Relaxed structures from a DFT study of these cases:
- MoCl5 adsorbed on a full inhibitor layer of butylphosphonic acid (bound by BuPO3H2 + OH* → PC4H10O3* + H2O; 4.7 per nm²) on amorphous Ta2O5 with 4.7 OH per nm²
- the reaction [C4H9O3P]H* + MoCl5 → [C4H9O3P]MoCl4* + HCl at a full inhibitor layer of butylphosphonic acid (bound by BuPO3H2 + OH* → PC4H10O3* + H2O; 4.7 per nm²) on amorphous Ta2O5 with 4.7 OH per nm²
- the reaction MoCl5 → MoCl4* + Cl* at a full inhibitor layer of butylphosphonic acid (bound by BuPO3H2 + OH* → PC4H10O3* + H2O; 4.7 per nm²) on amorphous Ta2O5 with 4.7 OH per nm²
- MoCl5 adsorbed on a full inhibitor layer of butylphosphonic acid (bound by BuPO3H2 + OH* → PC4H10O3* + H2O; 4.7 per nm²), less one molecule per cell, on amorphous Ta2O5 with 4.7 OH per nm²
- the reaction [C4H9O3P]H* + MoCl5 → [C4H9O3P]MoCl4* + HCl at a full inhibitor layer of butylphosphonic acid (bound by BuPO3H2 + OH* → PC4H10O3* + H2O; 4.7 per nm²), less one molecule per cell, on amorphous Ta2O5 with 4.7 OH per nm²
- the reaction O-H* + MoCl5 → O-MoCl4* + HCl at a full inhibitor layer of butylphosphonic acid (bound by BuPO3H2 + OH* → PC4H10O3* + H2O; 4.7 per nm²), less one molecule per cell, on amorphous Ta2O5 with 4.7 OH per nm²

They can include metastable forms and reference structures, such as a clean host or a free molecule. Learned potentials proposed many of the starting structures, and made any amorphous part.

A slab (C20H57O76P5Ta24), relaxed in r2SCAN+rVV10 with the first 49 atoms held:
182
Lattice="11.1278 0 0 -0.443 11.4116 0 0 0 32.5" pbc="T T F"
H 3.724 9.519 6
H 2.882 7.387 6.176
O 2.842 9.295 6.318
O 2.924 6.495 6.567
H 0.595 9.244 6.573
H 1.854 0.684 7.546
O 0.745 9.534 7.479
H 6.773 5.905 7.679
O 9.882 7.999 7.74
O 7.698 6.181 7.752
O 4.599 10.291 7.785
O 2.536 0.328 8.125
O 4.84 5.154 8.054
Ta 2.679 9.712 8.248
Ta 3.183 6.081 8.387
O 7.596 0.341 8.471
O 9.711 10.951 8.577
H 5.228 4.593 8.747
O 1.61 5.16 8.701
O 10.525 2.332 8.774
O 10.202 5.142 8.752
Ta 9.133 6.652 8.841
O 3.209 7.957 8.753
Ta 5.841 0.005 9.033
O 1.934 2.64 8.963
Ta 10.502 9.309 9.037
O 4.866 1.625 9.154
Ta 9.224 1.087 9.33
Ta 0.371 3.85 9.551
O 7.918 2.576 9.663
O 1.227 9.525 9.707
Ta 3.028 1.444 9.814
O 8.508 8.423 9.819
O 3.427 10.754 9.916
O -0.254 7.551 10.129
O 3.652 5.793 10.381
O 8.093 5.995 10.474
O 5.946 4.169 10.618
O 5.814 10.594 10.649
Ta 7.89 4.029 10.814
O 9.86 3.814 10.904
O 9.649 0.663 11.041
O 5.704 8.032 10.97
O 10.435 9.963 11.014
O 1.763 1.004 11.234
O 3.557 2.826 11.165
O 1.224 3.877 11.188
Ta 7.494 7.897 11.373
O 2.809 8.551 11.393
Ta 0.801 8.444 11.53
Ta 4.314 4.61 11.586
Ta 4.327 9.567 11.577
Ta -0.26 11.354 12.299
O 1.302 6.781 12.376
O 7.592 9.429 12.526
O 11.05 1.978 12.562
O 8.056 3.705 12.616
O 10.102 7.989 12.552
O 3.671 11.044 12.626
Ta 1.992 2.604 12.688
O 0.943 9.898 12.782
Ta 10.11 3.579 12.948
O 2.887 4.626 12.961
O 5.453 5.299 12.992
O 7.764 6.787 12.985
O 4.865 8.81 13.243
O 10.48 5.407 13.264
O 1.641 0.791 13.745
O 3.536 2.25 13.693
O 9.692 11.013 13.714
O 0.863 3.712 13.87
Ta 1.446 5.707 13.909
O 7.802 0.702 14.075
H 8.447 1.429 14.068
Ta 9.723 7.136 14.137
Ta 8.039 10.134 14.197
Ta 3.48 0.339 14.278
Ta 6.663 5.807 14.35
O 2.963 6.922 14.428
O 9.321 3.069 14.604
O 5.268 0.918 14.796
O 0.274 7.103 14.874
Ta 4.125 8.241 14.884
O 8.82 8.62 14.998
O 3.231 9.905 15.012
O 8.572 5.729 15.106
O 5.822 7.21 15.181
O 6.446 10.106 15.255
O 6.714 4.367 15.543
H 10.636 9.913 15.797
Ta 6.707 0.587 15.864
O 1.575 5.078 15.896
H 0.628 0.766 16.225
Ta 8.569 3.88 16.183
O 3.171 0.728 16.347
O 8.733 0.022 16.419
O 7.301 2.267 16.421
O 10.304 4.867 16.706
H 0.954 9.858 16.76
C -0.109 10.108 16.797
O 3.882 8.089 16.901
O 9.722 2.348 17.049
C 0.221 0.2 17.068
P 0.643 5.048 17.106
O 4.491 5.708 17.125
P 9.704 0.84 17.317
O 5.456 0.2 17.365
H 5.899 3.06 17.432
H 10.397 8.178 17.447
H 3.287 9.43 17.543
P 3.909 0.228 17.586
H 4.879 4.949 17.605
H 1.138 2.811 17.706
H 6.35 7.995 17.693
C 10.319 9.205 17.806
H 9.252 9.441 17.831
O 0.734 6.382 17.92
H 0.794 0.494 17.953
P 4.255 7.014 17.985
O 8.012 4.365 18.076
O 3.005 10.236 18.061
C 1.139 3.763 18.242
O 5.688 3.482 18.298
H 1.632 6.572 18.324
H 2.173 3.987 18.53
C 5.858 7.575 18.578
H 3.68 2.286 18.706
O 9.311 0.607 18.809
H 6.469 6.719 18.867
C 3.575 1.243 19.004
O 3.178 6.859 18.997
H 8.63 1.291 19.143
P 7.094 3.624 19.083
H 10.311 3.626 19.14
H 7.514 9.737 19.079
H 0.844 9.045 19.203
C -0.222 9.284 19.21
H 2.528 1.078 19.27
H 5.108 9.412 19.44
C 0.219 3.734 19.47
O 7.612 2.319 19.574
H -0.347 10.278 19.648
C 5.802 8.608 19.703
H 5.542 1.03 19.853
H 0.491 1.651 19.925
H 10.414 8.571 19.876
H 0.286 4.697 19.987
C 7.183 9.195 19.97
H 7.901 8.378 20.108
C 4.504 0.92 20.177
H 5.921 5.39 20.229
H 8.365 6.075 20.158
C 0.552 2.614 20.445
C 6.728 4.695 20.47
H 3.928 11.287 20.477
H 5.396 8.141 20.607
H 1.586 2.728 20.785
H 4.275 2.875 21.039
C 7.98 5.432 20.957
H 6.566 10.986 21.02
H 8.771 4.703 21.164
C 7.228 10.131 21.168
H 9.708 2.419 21.315
H 6.352 4.033 21.256
H 8.236 10.52 21.321
C 4.263 1.831 21.376
C 10.738 2.582 21.64
H 3.261 1.654 21.779
H 9.328 7.679 21.933
H 6.914 6.98 22
H 6.312 1.795 22.082
H 6.917 9.62 22.084
H 10.776 3.526 22.193
C 7.712 6.259 22.208
H 11.001 1.781 22.333
C 5.304 1.622 22.468
C 8.956 6.989 22.693
H 5.272 0.597 22.845
H 9.759 6.284 22.92
H 7.332 5.601 22.998
H 5.138 2.292 23.313
H 8.753 7.568 23.595

A slab (C20Cl5H57MoO76P5Ta24, net moment 1 μB), relaxed in r2SCAN+rVV10 with the first 49 atoms held:
188
Lattice="11.1278 0 0 -0.443 11.4116 0 0 0 32.5" pbc="T T F"
H 3.724 9.519 6
H 2.882 7.387 6.176
O 2.842 9.295 6.318
O 2.924 6.495 6.567
H 0.595 9.244 6.573
H 1.854 0.684 7.546
O 0.745 9.534 7.479
H 6.773 5.905 7.679
O 9.882 7.999 7.74
O 7.698 6.181 7.752
O 4.599 10.291 7.785
O 2.536 0.328 8.125
O 4.84 5.154 8.054
Ta 2.679 9.712 8.248
Ta 3.183 6.081 8.387
O 7.596 0.341 8.471
O 9.711 10.951 8.577
H 5.228 4.593 8.747
O 1.61 5.16 8.701
O 10.525 2.332 8.774
O 10.202 5.142 8.752
Ta 9.133 6.652 8.841
O 3.209 7.957 8.753
Ta 5.841 0.005 9.033
O 1.934 2.64 8.963
Ta 10.502 9.309 9.037
O 4.866 1.625 9.154
Ta 9.224 1.087 9.33
Ta 0.371 3.85 9.551
O 7.918 2.576 9.663
O 1.227 9.525 9.707
Ta 3.028 1.444 9.814
O 8.508 8.423 9.819
O 3.427 10.754 9.916
O -0.254 7.551 10.129
O 3.652 5.793 10.381
O 8.093 5.995 10.474
O 5.946 4.169 10.618
O 5.814 10.594 10.649
Ta 7.89 4.029 10.814
O 9.86 3.814 10.904
O 9.649 0.663 11.041
O 5.704 8.032 10.97
O 10.435 9.963 11.014
O 1.763 1.004 11.234
O 3.557 2.826 11.165
O 1.224 3.877 11.188
Ta 7.494 7.897 11.373
O 2.809 8.551 11.393
Ta 0.798 8.445 11.532
Ta 4.308 4.607 11.578
Ta 4.341 9.554 11.632
Ta -0.203 11.39 12.232
O 1.282 6.81 12.414
O 7.665 9.478 12.403
O -0.071 2 12.557
O 8.04 3.67 12.622
O 10.054 7.998 12.554
Ta 1.991 2.641 12.701
O 3.741 11.065 12.674
O 0.901 9.904 12.802
Ta 10.047 3.525 13.032
O 2.866 4.654 12.969
O 5.416 5.331 12.972
O 7.704 6.794 12.975
O 10.457 5.376 13.247
O 4.809 8.773 13.318
O 9.63 11.196 13.632
O 1.679 0.821 13.715
O 3.594 2.278 13.653
O 0.86 3.708 13.9
Ta 1.408 5.698 13.934
Ta 9.674 7.062 14.1
Ta 8.203 10.089 14.082
Ta 3.523 0.418 14.307
Ta 6.6 5.814 14.349
O 2.871 6.951 14.549
O 6.562 10.774 14.602
O 9.331 3.085 14.712
O 0.192 7.092 14.873
O 8.66 8.53 14.949
O 8.509 5.674 15.04
Ta 4.046 8.253 15.001
O 5.246 0.992 15.065
O 3.236 9.973 15.063
O 5.741 7.179 15.217
O 6.575 4.308 15.466
H 9.53 0.671 15.827
O 1.475 5.136 15.905
O 8.502 11.331 16.025
O 7.442 2.123 16.124
Ta 6.633 0.484 16.166
Ta 8.352 3.899 16.224
O 2.969 0.903 16.294
Cl -0.137 10.108 16.381
O 10.265 4.434 16.649
O 4.065 8.176 16.999
P 0.507 4.952 17.083
Cl 6.802 9.552 17.244
O 5.149 0.175 17.475
H 1.816 10.137 17.526
P 3.626 0.438 17.583
H 1.234 2.815 17.61
O 7.801 5.362 17.56
Mo 9.067 10.43 17.815
O 0.255 6.238 17.873
Cl 9.454 8.174 17.888
O 8.688 3.005 18.118
C 1.288 3.765 18.149
H 1.067 6.931 18.06
O 2.508 10.532 18.089
O 7.882 0.565 18.222
H 2.339 4.059 18.19
P 3.468 7.655 18.33
O 1.98 7.817 18.378
Cl 10.907 0.72 18.497
O 3.786 6.111 18.457
H 3.992 2.47 18.717
H 4.674 5.805 18.742
H 7.414 7.774 18.703
C 3.433 1.56 18.942
P 7.906 1.954 18.914
H 2.376 1.811 18.984
O 6.412 2.367 19.03
P 7.308 5.651 18.976
O 6.756 7.13 19.022
H 6.261 3.389 19.186
O 6.122 4.815 19.403
H 10.723 3.707 19.489
H 9.578 5.909 19.519
H 5.265 8.699 19.508
C 0.686 3.675 19.556
C 4.206 8.54 19.698
H 3.718 9.514 19.695
H 0.915 2.69 19.98
C 8.705 5.607 20.105
Cl 8.66 10.052 20.087
H 4.864 0.535 20.214
H 0.88 5.728 20.203
C 3.858 0.959 20.284
H 8.869 4.563 20.369
H 3.176 0.14 20.534
H 9.501 1.265 20.524
C 1.19 4.733 20.533
H 2.286 4.742 20.519
C 8.565 1.82 20.575
H 8.824 2.829 20.905
H 4.423 6.843 21.026
H 8.544 7.531 21.045
C 3.987 7.849 21.042
H 7.188 0.256 21.173
H 4.612 2.744 21.214
H 2.914 7.717 21.22
H 2.876 2.558 21.332
C 3.82 2.007 21.391
C 8.572 6.484 21.354
C 7.612 1.177 21.585
H 6.449 6.429 21.699
H 6.772 1.849 21.782
H 7.098 4.066 21.886
C 0.693 4.467 21.947
H 9.49 6.361 21.939
H 10.728 4.431 21.981
H 5.68 8.761 21.993
C 7.366 6.185 22.241
C 4.605 8.651 22.182
H 4.189 9.665 22.174
H 1.058 3.507 22.323
H 9.179 0.18 22.647
H 1.02 5.243 22.643
C 7.293 4.742 22.72
H 4.861 0.771 22.835
C 3.961 1.386 22.772
C 8.353 0.861 22.88
H 3.108 0.741 22.997
H 7.401 6.86 23.102
H 8.225 4.433 23.203
H 8.811 1.78 23.264
H 6.483 4.603 23.44
C 4.377 8.008 23.542
H 4.02 2.147 23.554
H 4.791 6.997 23.57
H 6.526 10.754 23.569
H 3.309 7.933 23.762
C 7.46 0.244 23.946
H 6.68 0.941 24.26
H 4.843 8.583 24.344
H 7.59 11.378 24.831

A slab (C20H57O76P5Ta24), relaxed in r2SCAN+rVV10 with the first 49 atoms held:
182
Lattice="11.1278 0 0 -0.443 11.4116 0 0 0 32.5" pbc="T T F"
H 3.724 9.519 6
H 2.882 7.387 6.176
O 2.842 9.295 6.318
O 2.924 6.495 6.567
H 0.595 9.244 6.573
H 1.854 0.684 7.546
O 0.745 9.534 7.479
H 6.773 5.905 7.679
O 9.882 7.999 7.74
O 7.698 6.181 7.752
O 4.599 10.291 7.785
O 2.536 0.328 8.125
O 4.84 5.154 8.054
Ta 2.679 9.712 8.248
Ta 3.183 6.081 8.387
O 7.596 0.341 8.471
O 9.711 10.951 8.577
H 5.228 4.593 8.747
O 1.61 5.16 8.701
O 10.525 2.332 8.774
O 10.202 5.142 8.752
Ta 9.133 6.652 8.841
O 3.209 7.957 8.753
Ta 5.841 0.005 9.033
O 1.934 2.64 8.963
Ta 10.502 9.309 9.037
O 4.866 1.625 9.154
Ta 9.224 1.087 9.33
Ta 0.371 3.85 9.551
O 7.918 2.576 9.663
O 1.227 9.525 9.707
Ta 3.028 1.444 9.814
O 8.508 8.423 9.819
O 3.427 10.754 9.916
O -0.254 7.551 10.129
O 3.652 5.793 10.381
O 8.093 5.995 10.474
O 5.946 4.169 10.618
O 5.814 10.594 10.649
Ta 7.89 4.029 10.814
O 9.86 3.814 10.904
O 9.649 0.663 11.041
O 5.704 8.032 10.97
O 10.435 9.963 11.014
O 1.763 1.004 11.234
O 3.557 2.826 11.165
O 1.224 3.877 11.188
Ta 7.494 7.897 11.373
O 2.809 8.551 11.393
Ta 0.8 8.449 11.533
Ta 4.307 4.611 11.575
Ta 4.333 9.555 11.596
Ta -0.256 11.358 12.294
O 1.326 6.8 12.411
O 7.554 9.446 12.518
O 11.037 1.987 12.569
O 8.059 3.735 12.629
O 10.095 7.989 12.558
O 3.673 11.024 12.627
Ta 1.997 2.607 12.696
O 0.956 9.906 12.769
O 5.438 5.381 12.92
Ta 10.102 3.575 12.974
O 2.901 4.633 12.98
O 7.784 6.804 12.968
O 10.489 5.402 13.286
O 4.87 8.804 13.291
O 1.631 0.802 13.717
O 3.561 2.226 13.672
O 9.701 10.95 13.693
O 0.878 3.72 13.887
Ta 1.468 5.723 13.936
Ta 9.725 7.123 14.142
Ta 8.055 10.078 14.198
Ta 3.464 0.33 14.279
Ta 6.666 5.795 14.286
H 8.675 1.401 14.487
O 8.066 0.636 14.553
O 9.319 3.023 14.637
O 2.978 6.937 14.555
O 5.276 0.795 14.829
O 0.276 7.14 14.851
Ta 4.145 8.278 14.959
O 8.863 8.625 15.044
O 3.169 9.892 15.029
O 8.534 5.715 15.086
O 5.849 7.144 15.219
O 6.645 4.301 15.388
O 6.527 10.082 15.36
O 1.487 5.187 15.939
Ta 6.629 0.52 16.049
Ta 8.419 3.818 16.16
O 3.031 0.844 16.259
O 7.173 2.268 16.407
O 10.218 4.711 16.646
H 6.62 7.155 16.999
O 4.341 8.222 16.955
P 0.467 5.175 17.08
O 9.48 2.355 17.307
O 5.196 0.127 17.409
O 8.159 0.104 17.462
P 3.709 0.551 17.593
O 0.241 6.582 17.727
H 1.058 3.072 17.787
O 7.231 7.055 17.759
H 0.991 7.235 17.793
O 7.816 4.57 17.923
H 4.187 2.803 18.145
O 2.117 8.443 18.138
H 2.268 9.949 18.141
H 11.063 0.15 18.161
P 8.968 1.198 18.166
P 3.541 7.947 18.248
C 1.127 4.044 18.287
H 2.184 4.296 18.387
O 2.468 10.921 18.412
O 3.494 6.418 18.54
P 7.125 5.757 18.648
C 3.739 1.959 18.681
H 4.412 5.992 18.719
H 2.701 2.215 18.895
C 10.343 0.382 18.954
H 8.995 9.847 18.976
H 7.759 2.705 19.083
O 5.732 5.414 19.061
H 4.782 9.742 19.134
O 8.091 1.829 19.343
H 10.487 3.984 19.542
C 4.49 8.765 19.529
H 10.817 1.105 19.622
H 5.413 8.188 19.63
H 0.255 9.5 19.578
C 0.449 4.011 19.658
H 9.178 6.37 19.654
C 9.484 10.515 19.691
H 5.538 1.454 19.766
C 4.487 1.666 19.984
C 8.184 6.123 20.042
H 0.722 3.067 20.147
H 0.512 6.106 20.18
C 10.66 9.795 20.344
H 4.074 0.761 20.444
H 7.732 8.182 20.445
H 4.743 3.74 20.487
H 8.737 10.764 20.455
C 0.86 5.152 20.586
H 1.953 5.216 20.605
H 8.275 5.173 20.582
H 2.876 9.518 20.725
H 10.283 8.863 20.779
C 3.778 8.915 20.869
H 1.228 0.038 21.007
C 4.391 2.825 20.97
C 7.651 7.222 20.961
H 6.585 7.048 21.146
H 3.337 2.991 21.228
H 3.444 7.937 21.234
C 0.226 10.61 21.429
H 5.081 10.505 21.496
C 4.672 9.578 21.913
H 6.254 2.415 21.995
H 10.365 4.868 22
C 0.327 4.951 21.997
H 0.936 9.997 21.985
H 9.459 7.246 22.138
H 5.534 8.932 22.114
H 10.63 11.012 22.144
C 5.197 2.559 22.235
C 8.377 7.28 22.306
H 0.725 4.033 22.439
H 4.85 1.655 22.743
H 0.597 5.781 22.653
H 8.121 5.174 22.814
H 8.171 8.245 22.779
H 5.123 3.389 22.94
H 3.116 10.58 23.038
C 3.935 9.879 23.21
C 7.963 6.161 23.253
H 6.902 6.241 23.501
H 3.506 8.97 23.639
H 4.599 10.318 23.957
H 8.53 6.197 24.184

A slab (C20H57O76P5Ta24), relaxed in r2SCAN+rVV10 with the first 49 atoms held:
182
Lattice="11.1278 0 0 -0.443 11.4116 0 0 0 32.5" pbc="T T F"
H 3.724 9.519 6
H 2.882 7.387 6.176
O 2.842 9.295 6.318
O 2.924 6.495 6.567
H 0.595 9.244 6.573
H 1.854 0.684 7.546
O 0.745 9.534 7.479
H 6.773 5.905 7.679
O 9.882 7.999 7.74
O 7.698 6.181 7.752
O 4.599 10.291 7.785
O 2.536 0.328 8.125
O 4.84 5.154 8.054
Ta 2.679 9.712 8.248
Ta 3.183 6.081 8.387
O 7.596 0.341 8.471
O 9.711 10.951 8.577
H 5.228 4.593 8.747
O 1.61 5.16 8.701
O 10.525 2.332 8.774
O 10.202 5.142 8.752
Ta 9.133 6.652 8.841
O 3.209 7.957 8.753
Ta 5.841 0.005 9.033
O 1.934 2.64 8.963
Ta 10.502 9.309 9.037
O 4.866 1.625 9.154
Ta 9.224 1.087 9.33
Ta 0.371 3.85 9.551
O 7.918 2.576 9.663
O 1.227 9.525 9.707
Ta 3.028 1.444 9.814
O 8.508 8.423 9.819
O 3.427 10.754 9.916
O -0.254 7.551 10.129
O 3.652 5.793 10.381
O 8.093 5.995 10.474
O 5.946 4.169 10.618
O 5.814 10.594 10.649
Ta 7.89 4.029 10.814
O 9.86 3.814 10.904
O 9.649 0.663 11.041
O 5.704 8.032 10.97
O 10.435 9.963 11.014
O 1.763 1.004 11.234
O 3.557 2.826 11.165
O 1.224 3.877 11.188
Ta 7.494 7.897 11.373
O 2.809 8.551 11.393
Ta 0.801 8.449 11.533
Ta 4.308 4.612 11.576
Ta 4.333 9.554 11.595
Ta -0.255 11.357 12.295
O 1.325 6.8 12.414
O 7.553 9.447 12.517
O 11.038 1.985 12.569
O 8.06 3.734 12.627
O 10.093 7.988 12.557
O 3.675 11.025 12.626
Ta 1.998 2.606 12.695
O 0.957 9.904 12.769
O 5.436 5.386 12.921
Ta 10.103 3.574 12.971
O 2.901 4.637 12.982
O 7.781 6.805 12.97
O 10.49 5.401 13.289
O 4.865 8.802 13.293
O 1.635 0.802 13.716
O 3.565 2.229 13.669
O 9.704 10.947 13.694
O 0.879 3.718 13.886
Ta 1.467 5.722 13.937
Ta 9.724 7.122 14.141
Ta 8.057 10.075 14.198
Ta 3.47 0.334 14.277
Ta 6.659 5.803 14.292
H 8.681 1.397 14.487
O 8.073 0.631 14.556
O 9.315 3.021 14.631
O 2.975 6.941 14.562
O 5.285 0.792 14.825
O 0.275 7.14 14.852
Ta 4.143 8.282 14.962
O 8.865 8.623 15.046
O 3.17 9.899 15.033
O 8.528 5.719 15.087
O 5.841 7.147 15.23
O 6.639 4.303 15.388
O 6.53 10.078 15.36
O 1.482 5.182 15.942
Ta 6.634 0.517 16.049
Ta 8.416 3.818 16.151
O 3.043 0.87 16.253
O 7.171 2.264 16.4
O 10.211 4.706 16.631
O 4.336 8.233 16.967
P 0.454 5.176 17.076
H 6.569 7.151 17.095
O 9.474 2.362 17.295
O 5.201 0.134 17.41
O 8.169 0.1 17.466
P 3.716 0.566 17.586
O 0.218 6.582 17.716
H 1.015 3.07 17.81
H 0.954 7.254 17.756
O 7.815 4.55 17.929
O 7.124 7.011 17.889
H 11.042 0.121 18.087
O 2.063 8.459 18.061
H 2.248 9.972 18.084
P 8.977 1.203 18.157
H 4.212 2.807 18.18
P 3.475 7.941 18.215
C 1.09 4.047 18.3
H 2.149 4.286 18.415
O 2.469 10.926 18.389
O 3.389 6.408 18.471
H 4.286 5.926 18.601
C 3.744 1.959 18.693
P 6.977 5.636 18.651
C 10.388 0.423 18.914
H 2.706 2.223 18.896
O 5.56 5.212 18.856
H 7.8 2.716 19.095
H 4.657 9.71 19.233
H 9.081 9.883 19.2
O 8.105 1.827 19.342
H 10.925 1.192 19.477
H 10.425 4.049 19.521
C 4.359 8.712 19.567
H 0.416 9.722 19.58
C 0.386 4.044 19.658
H 5.284 8.141 19.692
H 5.517 1.395 19.794
C 9.611 10.632 19.797
C 4.468 1.627 20.002
H 8.879 6.177 19.951
H 0.537 6.143 20.138
H 0.621 3.098 20.163
C 7.85 5.89 20.193
H 4.025 0.723 20.436
C -0.255 10.017 20.391
H 4.814 3.667 20.585
H 7.898 4.891 20.642
C 0.808 5.182 20.583
H 8.931 10.94 20.599
H 1.901 5.185 20.664
H 10.09 8.025 20.681
H 2.665 9.385 20.699
H 7.321 7.893 20.754
C 3.566 8.787 20.868
C 4.385 2.759 21.02
H 0.279 10.78 20.972
H 3.331 2.981 21.226
H 6.119 6.685 21.195
C 7.196 6.882 21.153
H 3.225 7.787 21.162
C 10.575 8.81 21.265
H 0.361 8.388 21.688
H 4.78 10.37 21.664
H 10.221 5.023 21.904
C 0.185 5.044 21.965
C 4.375 9.409 22.001
H 6.157 2.187 22.13
H 9.908 9.072 22.091
H 5.241 8.775 22.222
C 5.1 2.398 22.315
H 0.501 4.115 22.448
H 8.85 6.924 22.536
H 0.462 5.873 22.619
C 7.762 6.814 22.572
H 4.662 1.504 22.768
H 7.78 4.645 22.816
H 5.044 3.204 23.047
H 7.387 7.675 23.136
H 2.687 10.261 23.056
C 7.391 5.536 23.312
C 3.544 9.612 23.26
H 6.305 5.427 23.377
H 3.154 8.661 23.63
H 4.128 10.068 24.061
H 7.79 5.539 24.328

A slab (C20Cl4H56MoO76P5Ta24, net moment 1 μB), relaxed in r2SCAN+rVV10 with the first 49 atoms held:
186
Lattice="11.1278 0 0 -0.443 11.4116 0 0 0 32.5" pbc="T T F"
H 3.724 9.519 6
H 2.882 7.387 6.176
O 2.842 9.295 6.318
O 2.924 6.495 6.567
H 0.595 9.244 6.573
H 1.854 0.684 7.546
O 0.745 9.534 7.479
H 6.773 5.905 7.679
O 9.882 7.999 7.74
O 7.698 6.181 7.752
O 4.599 10.291 7.785
O 2.536 0.328 8.125
O 4.84 5.154 8.054
Ta 2.679 9.712 8.248
Ta 3.183 6.081 8.387
O 7.596 0.341 8.471
O 9.711 10.951 8.577
H 5.228 4.593 8.747
O 1.61 5.16 8.701
O 10.525 2.332 8.774
O 10.202 5.142 8.752
Ta 9.133 6.652 8.841
O 3.209 7.957 8.753
Ta 5.841 0.005 9.033
O 1.934 2.64 8.963
Ta 10.502 9.309 9.037
O 4.866 1.625 9.154
Ta 9.224 1.087 9.33
Ta 0.371 3.85 9.551
O 7.918 2.576 9.663
O 1.227 9.525 9.707
Ta 3.028 1.444 9.814
O 8.508 8.423 9.819
O 3.427 10.754 9.916
O -0.254 7.551 10.129
O 3.652 5.793 10.381
O 8.093 5.995 10.474
O 5.946 4.169 10.618
O 5.814 10.594 10.649
Ta 7.89 4.029 10.814
O 9.86 3.814 10.904
O 9.649 0.663 11.041
O 5.704 8.032 10.97
O 10.435 9.963 11.014
O 1.763 1.004 11.234
O 3.557 2.826 11.165
O 1.224 3.877 11.188
Ta 7.494 7.897 11.373
O 2.809 8.551 11.393
Ta 0.796 8.435 11.53
Ta 4.3 4.596 11.572
Ta 4.343 9.542 11.646
Ta -0.196 11.391 12.202
O 1.286 6.791 12.375
O 10.044 7.988 12.529
O 7.646 9.443 12.481
O 11.039 2.006 12.552
O 8.037 3.712 12.632
Ta 1.95 2.667 12.698
O 3.679 11.043 12.67
O 0.946 9.916 12.759
Ta 10.045 3.546 13.028
O 2.86 4.645 12.963
O 5.421 5.27 12.976
O 7.685 6.792 12.982
O 10.465 5.381 13.231
O 4.856 8.808 13.356
O 3.511 2.248 13.641
O 9.738 11.037 13.645
O 1.596 0.804 13.725
O 0.852 3.725 13.931
Ta 1.416 5.728 13.931
Ta 9.657 7.092 14.099
Ta 8.223 10.14 14.12
O 7.426 0.114 14.278
Ta 3.388 0.364 14.279
Ta 6.627 5.722 14.338
O 2.906 7.001 14.457
O 9.327 3.035 14.694
O 0.214 7.114 14.811
O 5.151 1.09 14.891
O 8.531 5.66 15.016
Ta 4.076 8.259 15.04
O 8.749 8.544 15.002
O 3.219 9.966 15.075
O 5.697 6.99 15.295
O 6.664 4.219 15.457
Ta 6.528 0.616 15.91
O 1.548 5.261 15.94
O 8.788 11.141 16.114
Ta 8.468 3.852 16.217
O 2.97 0.91 16.276
O 7.491 2.1 16.347
Cl 6.293 9.597 16.267
O 10.352 4.512 16.518
Cl 0.152 9.71 16.718
P 0.483 5.187 17.049
O 3.845 7.976 17.004
H 6.201 7.129 17.189
O 5.214 0.378 17.417
P 3.693 0.601 17.581
O 8.008 5.281 17.564
O 0.056 6.557 17.618
Mo 9.496 10.862 17.645
H 1.904 10.296 17.777
H 1.143 3.172 17.87
H 0.822 7.159 17.989
O 8.998 2.973 18.094
O 6.426 7.11 18.142
O 2.664 10.719 18.234
C 1.185 4.167 18.32
H 2.232 4.451 18.412
P 3.334 7.689 18.441
O 8.397 0.51 18.536
H 4.17 2.729 18.45
Cl 0.292 0.87 18.627
P 7.028 5.735 18.629
O 1.872 7.941 18.596
H 4.481 5.754 18.735
C 3.554 1.893 18.796
H 2.523 2.232 18.807
O 3.585 6.161 18.763
O 5.921 4.745 18.914
Cl 8.881 9.101 18.906
P 8.294 1.977 19.012
H 6.46 3.252 19.055
O 6.773 2.293 19.164
H 4.509 9.622 19.172
H 10.532 4.193 19.546
C 4.284 8.654 19.62
C 0.489 4.19 19.683
H 8.881 6.584 19.847
H 5.235 8.148 19.763
C 7.941 6.099 20.122
H 4.96 1.004 20.18
C 3.96 1.444 20.202
H 0.723 3.246 20.193
H 0.611 6.294 20.156
H 3.268 0.666 20.542
H 8.199 5.11 20.518
H 10.043 1.898 20.624
C 0.901 5.338 20.597
C 8.962 2.029 20.676
H 1.993 5.366 20.673
H 4.645 3.381 20.834
H 7.087 7.942 20.793
H 2.615 9.359 20.784
C 3.553 8.821 20.951
H 7.927 11.4 21.037
H 8.778 3.031 21.076
C 3.941 2.616 21.178
H 2.95 3.085 21.157
H 6.137 6.53 21.238
C 7.162 6.915 21.155
H 3.273 7.837 21.348
C 8.325 0.948 21.559
H 4.688 10.536 21.572
H 7.264 1.177 21.698
H 10.324 5.156 21.928
C 0.288 5.19 21.983
C 4.402 9.56 21.98
H 5.337 9.013 22.141
H 8.867 7.173 22.444
H 0.62 4.264 22.465
C 7.809 6.905 22.539
C 4.277 2.192 22.6
H 0.559 6.022 22.636
H 5.272 1.742 22.651
H 8.1 4.75 22.672
H 10.048 0.503 22.768
C 9.006 0.809 22.919
H 3.565 1.45 22.969
H 7.346 7.688 23.147
H 2.736 10.28 23.164
H 9.536 2.883 23.316
H 4.261 3.041 23.287
C 7.667 5.567 23.252
C 3.679 9.746 23.307
H 6.614 5.326 23.416
H 8.079 11.4 23.458
C 8.959 2.073 23.766
H 3.443 8.78 23.761
H 7.931 2.425 23.887
H 4.28 10.314 24.019
H 8.167 5.571 24.222
H 9.37 1.896 24.761
